Relaxed surfaces of Ti3AlC (Pm-3m)

Miller indices refer to the conventional cell with roughly a = 4.2 Å. A slab's termination, or an adsorbate's site, needn't be the most stable one. Unless it was free, the lattice is the bulk crystal's, which may come from another functional.

A (100) slab (4 Al, 4 C and 12 Ti atoms), relaxed in r2SCAN with the first 10 atoms held:
20
Lattice="4.1671 0 0 0 4.1671 0 0 0 29.285" pbc="T T F"
Al 0 0 11.517
Ti 2.084 2.084 11.517
Ti 2.084 0 13.601
Ti 0 2.084 13.601
C 2.084 2.084 13.601
Al 0 0 15.684
Ti 2.084 2.084 15.684
Ti 2.084 0 17.768
Ti 0 2.084 17.768
C 2.084 2.084 17.768
Ti 2.084 2.084 7.397
Al 0 0 7.501
Ti 2.084 0 9.45
Ti 0 2.084 9.45
C 2.084 2.084 9.439
Al 0 0 19.858
Ti 2.084 2.084 19.851
Ti 2.084 0 21.783
Ti 0 2.084 21.783
C 2.084 2.084 22.093

A (111) slab (12 Al, 12 C and 36 Ti atoms), relaxed in r2SCAN:
60
Lattice="5.8932 0 0 0 10.2073 0 0 0 29.1354" pbc="T T F"
C 0 10.194 7.575
Ti 1.478 0.875 8.467
Ti 4.415 0.875 8.467
Ti 0 8.471 8.46
Al 0 3.416 8.553
Ti 2.947 3.418 8.592
Ti 1.459 5.945 8.585
Ti 4.434 5.945 8.585
Al 2.947 8.495 8.604
C 2.947 1.739 9.717
C 0 6.78 9.749
Ti 2.947 0.012 10.93
Al 2.947 5.107 10.921
Al 0 10.206 10.921
Ti 1.473 2.531 10.98
Ti 4.42 2.531 10.98
Ti 0 5.103 10.999
Ti 1.466 7.661 10.958
Ti 4.427 7.661 10.958
C 0 3.393 12.175
C 2.947 8.516 12.153
Ti 2.947 6.804 13.348
Ti 1.47 9.364 13.346
Ti 4.424 9.364 13.346
Ti 0 1.696 13.367
Al 2.947 1.699 13.364
Ti 1.477 4.252 13.365
Ti 4.417 4.252 13.365
Al 0 6.807 13.377
C 2.947 5.111 14.568
C 0 10.2 14.567
Ti 1.47 0.851 15.771
Ti 4.423 0.851 15.771
Al 0 3.404 15.772
Ti 2.947 3.408 15.768
Ti 1.477 5.947 15.79
Ti 4.416 5.947 15.79
Ti 0 8.508 15.787
Al 2.947 8.504 15.759
C 2.947 1.711 16.961
C 0 6.795 16.982
Ti 2.947 0.001 18.137
Ti 1.474 2.573 18.155
Ti 4.42 2.573 18.155
Ti 0 5.092 18.205
Al 2.947 5.105 18.214
Ti 1.481 7.65 18.177
Ti 4.413 7.65 18.177
Al 0 10.204 18.214
C 0 3.364 19.418
C 2.947 8.531 19.386
Ti 0 1.686 20.543
Al 0 6.816 20.531
Al 2.947 1.688 20.582
Ti 1.487 9.366 20.551
Ti 4.406 9.366 20.551
Ti 1.469 4.229 20.669
Ti 4.424 4.229 20.669
Ti 2.947 6.84 20.676
C 2.947 5.117 21.56

A (110) slab (5 Al, 5 C and 15 Ti atoms), relaxed in r2SCAN:
25
Lattice="4.1671 0 0 0 5.8932 0 0 0 29.433" pbc="T T F"
Ti 2.084 4.242 7.692
C 2.084 0.038 8.646
Ti 0 0 8.872
Al 0 3.08 9.006
Ti 2.084 1.569 10.126
Ti 2.084 4.524 10.392
Al 0 0.019 11.757
Ti 0 2.931 11.824
C 2.084 2.924 11.752
Ti 2.084 1.419 13.205
Ti 2.084 4.357 13.28
Al 0 2.899 14.717
Ti 0 5.842 14.717
C 2.084 5.876 14.717
Ti 2.084 1.419 16.228
Ti 2.084 4.357 16.153
Ti 0 2.931 17.609
Al 0 0.019 17.676
C 2.084 2.924 17.681
Ti 2.084 4.524 19.041
Ti 2.084 1.569 19.307
Al 0 3.08 20.427
Ti 0 0 20.561
C 2.084 0.038 20.787
Ti 2.084 4.242 21.741

A (111) slab (6 Al, 6 C and 18 Ti atoms), relaxed in r2SCAN with the first 10 atoms held:
30
Lattice="5.8932 0 0 2.9466 5.1037 0 0 0 27.9324" pbc="T T F"
Al 0 0 12.162
Ti 2.947 0 12.162
Ti 1.473 2.552 12.162
Ti 4.42 2.552 12.162
C 2.947 1.701 13.365
Ti 1.473 0.851 14.568
Ti 4.42 0.851 14.568
Ti 2.947 3.402 14.568
Al 5.893 3.402 14.568
C 0 0 15.771
Al 5.893 3.402 7.263
Ti 1.481 0.855 7.416
Ti 4.412 0.855 7.416
Ti 2.947 3.394 7.416
C 0 0 8.546
Al 2.947 1.701 9.727
Ti 5.893 1.704 9.758
Ti 4.422 4.252 9.758
Ti 7.364 4.252 9.758
C 5.893 3.402 10.964
Al 2.947 1.701 16.983
Ti 5.893 1.718 16.957
Ti 4.434 4.245 16.957
Ti 7.352 4.245 16.957
C 5.893 3.402 18.224
Al 0 0 19.302
Ti 2.947 0.01 19.435
Ti 1.482 2.547 19.435
Ti 4.412 2.547 19.435
C 2.947 1.701 20.379

A (211) slab (6 Al, 6 C and 18 Ti atoms), relaxed in r2SCAN with the first 10 atoms held:
30
Lattice="5.8932 0 0 0 7.2177 0 0 0 24.0567" pbc="T T F"
Ti 1.473 2.406 10.752
Ti 4.42 2.406 10.752
C 0 1.203 11.603
Al 0 4.812 11.603
Ti 2.947 4.812 11.603
Ti 1.473 0 12.454
Ti 4.42 0 12.454
Ti 0 2.406 13.304
Al 2.947 2.406 13.304
C 2.947 6.015 13.304
Ti 1.488 0.159 7.61
Ti 4.405 0.159 7.61
C 0 6.037 8.058
Ti 2.947 2.52 8.158
Al 0 2.421 8.254
Ti 1.438 4.882 9.046
Ti 4.455 4.882 9.046
Al 2.947 0.037 9.919
C 2.947 3.621 9.858
Ti 0 7.161 9.945
Ti 1.462 4.798 14.119
Ti 4.431 4.798 14.119
Al 0 0.011 14.914
C 0 3.587 15.026
Ti 2.947 7.112 15.121
Ti 1.454 2.373 15.943
Ti 4.439 2.373 15.943
C 2.947 1.261 16.493
Al 2.947 4.623 16.518
Ti 0 4.872 16.551

A (221) slab (16 Al, 16 C and 48 Ti atoms), relaxed in r2SCAN:
80
Lattice="5.8932 0 0 0 17.6796 0 0 0 25.8123" pbc="T T F"
Ti 0 16.793 7.342
Al 2.947 16.625 7.502
C 0 0.928 8.062
Ti 1.448 14.35 8.117
Ti 4.445 14.35 8.117
Ti 1.452 5.439 8.217
Ti 4.441 5.439 8.217
C 2.947 9.879 8.242
Ti 0 2.944 8.608
Al 2.947 3.049 8.723
Al 0 11.827 8.747
Ti 2.947 11.783 8.659
Ti 1.469 9.224 9.312
Ti 4.424 9.224 9.312
Ti 1.519 0.545 9.357
Ti 4.374 0.545 9.357
C 2.947 13.762 9.383
C 0 4.882 9.465
Al 0 15.747 10.108
Al 2.947 6.85 10.19
Ti 2.947 15.7 10.235
Ti 0 6.83 10.289
C 2.947 0.017 10.798
Ti 1.47 4.356 10.835
Ti 4.423 4.356 10.835
C 0 8.827 10.774
Ti 1.485 13.256 10.814
Ti 4.408 13.256 10.814
Ti 0 10.806 11.433
Al 0 1.947 11.488
Ti 2.947 1.967 11.506
Al 2.947 10.787 11.475
C 2.947 3.931 12.24
Ti 1.464 8.407 12.238
Ti 4.429 8.407 12.238
C 0 12.757 12.205
Ti 1.487 17.22 12.222
Ti 4.406 17.22 12.222
Al 0 5.893 12.92
Ti 2.947 5.89 12.93
Ti 0 14.736 12.882
Al 2.947 14.733 12.893
Ti 1.46 3.406 13.59
Ti 4.434 3.406 13.59
C 2.947 7.869 13.608
Ti 1.482 12.219 13.575
Ti 4.411 12.219 13.575
C 0 16.696 13.573
Ti 0 0.979 14.307
Al 2.947 1 14.324
Al 0 9.839 14.337
Ti 2.947 9.82 14.38
C 0 2.929 15.015
Ti 1.462 7.37 14.998
Ti 4.431 7.37 14.998
C 2.947 11.799 15.038
Ti 1.476 16.27 14.977
Ti 4.417 16.27 14.977
Ti 2.947 13.796 15.523
Ti 0 4.927 15.577
Al 0 13.776 15.622
Al 2.947 4.879 15.704
C 2.947 15.745 16.347
C 0 6.864 16.429
Ti 1.428 2.402 16.455
Ti 4.465 2.402 16.455
Ti 1.478 11.402 16.5
Ti 4.415 11.402 16.5
Al 2.947 8.799 17.065
Al 0 17.577 17.09
Ti 2.947 0.003 17.205
Ti 0 8.843 17.153
C 0 10.747 17.571
Ti 1.494 15.187 17.596
Ti 4.399 15.187 17.596
Ti 1.498 6.276 17.696
Ti 4.395 6.276 17.696
C 2.947 2.018 17.75
Al 0 4.001 18.311
Ti 2.947 3.833 18.47

A (310) slab (8 Al, 8 C and 24 Ti atoms), relaxed in r2SCAN with the first 20 atoms held:
40
Lattice="4.1671 0 0 0 13.1776 0 0 0 25.901" pbc="T T F"
Al 0 1.318 10.644
Ti 0 7.907 10.644
C 2.084 7.907 10.644
Ti 2.084 5.93 11.303
Ti 2.084 12.519 11.303
Ti 0 3.953 11.962
C 2.084 3.953 11.962
Al 0 10.542 11.962
Ti 2.084 1.977 12.621
Ti 2.084 8.565 12.621
Ti 0 0 13.28
C 2.084 0 13.28
Al 0 6.589 13.28
Ti 2.084 4.612 13.939
Ti 2.084 11.201 13.939
Al 0 2.636 14.598
Ti 0 9.224 14.598
C 2.084 9.224 14.598
Ti 2.084 0.659 15.257
Ti 2.084 7.248 15.257
Ti 2.084 10.895 7.526
Al 0 9.23 8.17
Ti 2.084 7.263 8.719
Ti 2.084 0.652 8.851
C 2.084 11.88 9.258
Ti 0 11.846 9.445
Al 0 5.357 9.455
Ti 2.084 3.46 9.961
Ti 2.084 9.907 10.044
Ti 0 5.211 15.929
Al 0 11.862 15.918
C 2.084 5.264 15.979
Ti 2.084 3.204 16.438
Ti 2.084 9.77 16.632
Al 0 7.954 17.029
Ti 0 1.299 17.06
C 2.084 1.365 17.428
Ti 2.084 12.499 17.724
Ti 0 10.463 18.466
C 2.084 10.649 18.536

A (221) slab (8 Al, 8 C and 24 Ti atoms), relaxed in r2SCAN with the first 15 atoms held:
40
Lattice="5.8932 0 0 2.9466 8.8398 0 0 0 25.1178" pbc="T T F"
Ti 2.947 1.964 10.823
Al 5.893 1.964 10.823
C 2.947 3.929 11.517
Ti 4.42 8.349 11.517
Ti 7.367 8.349 11.517
Ti 2.947 5.893 12.212
Al 5.893 5.893 12.212
Ti 1.473 3.438 12.906
Ti 4.42 3.438 12.906
C 2.947 7.858 12.906
Al 2.947 0.982 13.601
Ti 5.893 0.982 13.601
C 5.893 2.947 14.295
Ti 4.42 7.367 14.295
Ti 7.367 7.367 14.295
C 5.893 1.055 7.537
Ti 4.439 5.464 7.516
Ti 7.347 5.464 7.516
Ti 5.893 2.959 7.934
Al 2.947 3.03 8.045
Ti 1.475 0.43 8.631
Ti 4.418 0.43 8.631
C 5.893 4.907 8.766
Al 2.947 6.872 9.465
Ti 5.893 6.857 9.568
C 2.947 0.014 10.078
Ti 1.473 4.385 10.13
Ti 4.42 4.385 10.13
Ti 5.893 4.936 14.898
Al 2.947 4.899 15.008
Ti 1.427 2.418 15.745
Ti 4.466 2.418 15.745
C 5.893 6.888 15.717
Al 2.947 8.79 16.363
Ti 2.947 0.017 16.471
C 2.947 2.032 17.039
Ti 4.401 6.311 17.003
Ti 7.386 6.311 17.003
Al 5.893 4.021 17.614
Ti 2.947 3.856 17.751

A (211) slab (12 Al, 12 C and 36 Ti atoms), relaxed in r2SCAN:
60
Lattice="5.8932 0 0 0 14.4354 0 0 0 24.9073" pbc="T T F"
Ti 1.481 0.184 7.629
Ti 4.412 0.184 7.629
Ti 2.947 2.52 8.145
C 0 13.276 8.118
Al 0 2.422 8.293
Ti 2.947 9.579 8.349
C 0 5.973 8.371
Al 0 9.816 8.355
Ti 1.475 4.87 9
Ti 4.418 4.87 9
Ti 1.471 12.078 8.966
Ti 4.422 12.078 8.966
Ti 0 7.362 9.726
Al 2.947 0.037 9.944
C 2.947 3.608 9.854
C 2.947 10.869 9.873
Al 2.947 7.214 9.96
Ti 0 14.386 9.979
Ti 1.478 2.41 10.773
Ti 4.415 2.41 10.773
Ti 1.48 9.651 10.765
Ti 4.413 9.651 10.765
C 0 1.209 11.631
Al 0 4.814 11.568
Ti 2.947 4.793 11.58
C 0 8.418 11.574
Al 0 12.029 11.59
Ti 2.947 12.059 11.59
Ti 1.466 7.192 12.4
Ti 4.428 7.192 12.4
Ti 1.481 0.026 12.508
Ti 4.412 0.026 12.508
Ti 0 2.424 13.327
Al 2.947 2.404 13.34
C 2.947 6.009 13.277
Ti 0 9.594 13.318
Al 2.947 9.625 13.317
C 2.947 13.235 13.333
Ti 1.468 4.808 14.134
Ti 4.425 4.808 14.134
Ti 1.466 12.002 14.143
Ti 4.427 12.002 14.143
Al 0 0.004 14.948
Ti 2.947 7.268 14.928
Al 0 7.18 14.964
C 0 10.784 15.034
C 0 3.61 15.053
Ti 2.947 14.291 15.181
Ti 1.472 2.348 15.908
Ti 4.421 2.348 15.908
Ti 1.475 9.575 15.941
Ti 4.418 9.575 15.941
C 2.947 1.244 16.536
Al 2.947 4.796 16.614
Al 2.947 11.837 16.552
Ti 0 12.074 16.559
Ti 0 4.698 16.762
C 2.947 8.377 16.789
Ti 1.466 7.034 17.278
Ti 4.427 7.034 17.278

A (311) slab (9 Al, 9 C and 27 Ti atoms), relaxed in r2SCAN with the first 20 atoms held:
45
Lattice="5.8932 0 0 2.9466 9.7728 0 0 0 26.6361" pbc="T T F"
Ti 1.473 3.998 11.119
Ti 4.42 3.998 11.119
Ti 2.947 8.884 11.119
Al 5.893 8.884 11.119
C 2.947 2.665 11.748
Ti 1.473 1.333 12.376
Ti 4.42 1.333 12.376
Al 2.947 6.219 12.376
Ti 5.893 6.219 12.376
C 0 0 13.004
Ti 2.947 3.554 13.632
Al 5.893 3.554 13.632
Ti 4.42 8.44 13.632
Ti 7.367 8.44 13.632
C 5.893 7.107 14.26
Al 2.947 0.888 14.889
Ti 5.893 0.888 14.889
Ti 4.42 5.775 14.889
Ti 7.367 5.775 14.889
C 2.947 4.442 15.517
Ti 2.947 7.021 7.504
Al 5.893 7.209 7.552
Ti 4.415 9.309 8.617
Ti 7.372 9.309 8.617
Ti 5.893 4.439 8.665
Al 2.947 4.503 8.747
C 2.947 8.023 9.243
Ti 2.947 1.834 9.834
Al 5.893 1.789 9.874
Ti 4.409 6.678 9.911
Ti 7.377 6.678 9.911
C 5.893 5.331 10.485
Al 2.947 7.99 16.119
Ti 5.893 8.05 16.124
Ti 1.457 3.058 16.157
Ti 4.436 3.058 16.157
C 5.893 1.778 16.885
Ti 1.505 0.353 17.249
Ti 4.388 0.353 17.249
Al 5.893 5.373 17.312
Ti 2.947 5.198 17.475
C 5.893 8.986 18.27
Ti 4.428 7.511 18.469
Ti 7.359 7.511 18.469
C 2.947 6.379 19.039

A (311) slab (18 Al, 18 C and 54 Ti atoms), relaxed in r2SCAN:
90
Lattice="10.2073 0 0 -3.4024 11.2846 0 0 0 26.0079" pbc="T T F"
C 5.02 10.748 7.529
Ti 6.935 0.564 8.135
Ti 0.757 3.319 8.125
Ti -0.919 8.944 8.111
Ti 4.392 9.006 8.133
Al 1.861 0.565 8.164
Ti 6.044 3.394 8.232
Al 0.122 6.188 8.159
Ti 5.213 6.155 8.23
C 5.139 1.598 8.483
C 3.462 7.151 8.47
Ti 1.768 8.205 9.14
Ti 0.91 11.061 9.143
Ti 6.154 11.091 9.099
Ti 3.458 2.598 9.175
Ti 2.613 5.395 9.175
Ti 7.816 5.432 9.189
Al 8.493 2.591 9.336
Al 6.818 8.179 9.323
C 1.733 3.606 9.838
C 0.056 9.245 9.813
Ti 0.865 1.811 10.514
Ti 5.921 1.754 10.526
Ti 0.017 4.609 10.53
Al 5.133 4.625 10.511
Ti -0.832 7.461 10.526
Ti 4.205 7.454 10.514
Ti -1.67 10.251 10.51
Al 3.411 10.261 10.479
C 8.494 5.642 11.116
C -3.401 11.282 11.103
Al 3.406 1.028 11.722
Ti 8.502 1.013 11.737
Ti 2.556 3.845 11.736
Al 1.712 6.67 11.715
Ti 0.871 9.498 11.714
Ti 5.948 9.495 11.723
Ti 7.642 3.853 11.767
Ti 6.798 6.66 11.753
C 6.821 2.053 12.39
C 5.116 7.701 12.381
Ti 0.851 0.256 13.004
Ti 5.954 0.256 13.004
Al -0.004 3.074 13.009
Ti 5.102 3.071 13.009
Ti -0.851 5.899 13.004
Ti 4.253 5.899 13.004
Al -1.697 8.724 12.999
Ti 3.404 8.727 12.999
C 3.39 4.096 13.627
C 1.685 9.744 13.617
Ti 0.864 7.945 14.241
Ti 2.558 2.303 14.285
Ti 7.635 2.299 14.294
Ti 1.708 5.138 14.255
Al 6.794 5.127 14.293
Ti 5.95 7.953 14.272
Ti 0.004 10.784 14.271
Al 5.1 10.769 14.286
C 1.7 0.515 14.905
C 0.012 6.156 14.892
Ti -0.031 1.547 15.498
Al 5.095 1.536 15.529
Ti -0.869 4.337 15.482
Ti 4.301 4.344 15.494
Ti -1.718 7.188 15.477
Al 3.373 7.173 15.497
Ti -2.567 9.987 15.494
Ti 2.586 10.044 15.482
C 8.45 2.553 16.194
C 6.774 8.192 16.17
Al 1.688 3.618 16.685
Al 0.013 9.206 16.672
Ti 0.691 6.365 16.819
Ti 5.893 6.403 16.833
Ti 5.048 9.2 16.833
Ti 2.352 0.707 16.909
Ti 7.596 0.736 16.865
Ti 6.738 3.593 16.868
C 5.044 4.647 17.538
C 3.367 10.199 17.525
Ti 3.293 5.643 17.778
Al 8.384 5.61 17.849
Ti 2.462 8.403 17.776
Al 6.645 11.232 17.844
Ti 4.114 2.791 17.875
Ti -0.782 2.854 17.897
Ti -2.458 8.478 17.883
Ti 1.572 11.234 17.873
C 3.486 1.049 18.479
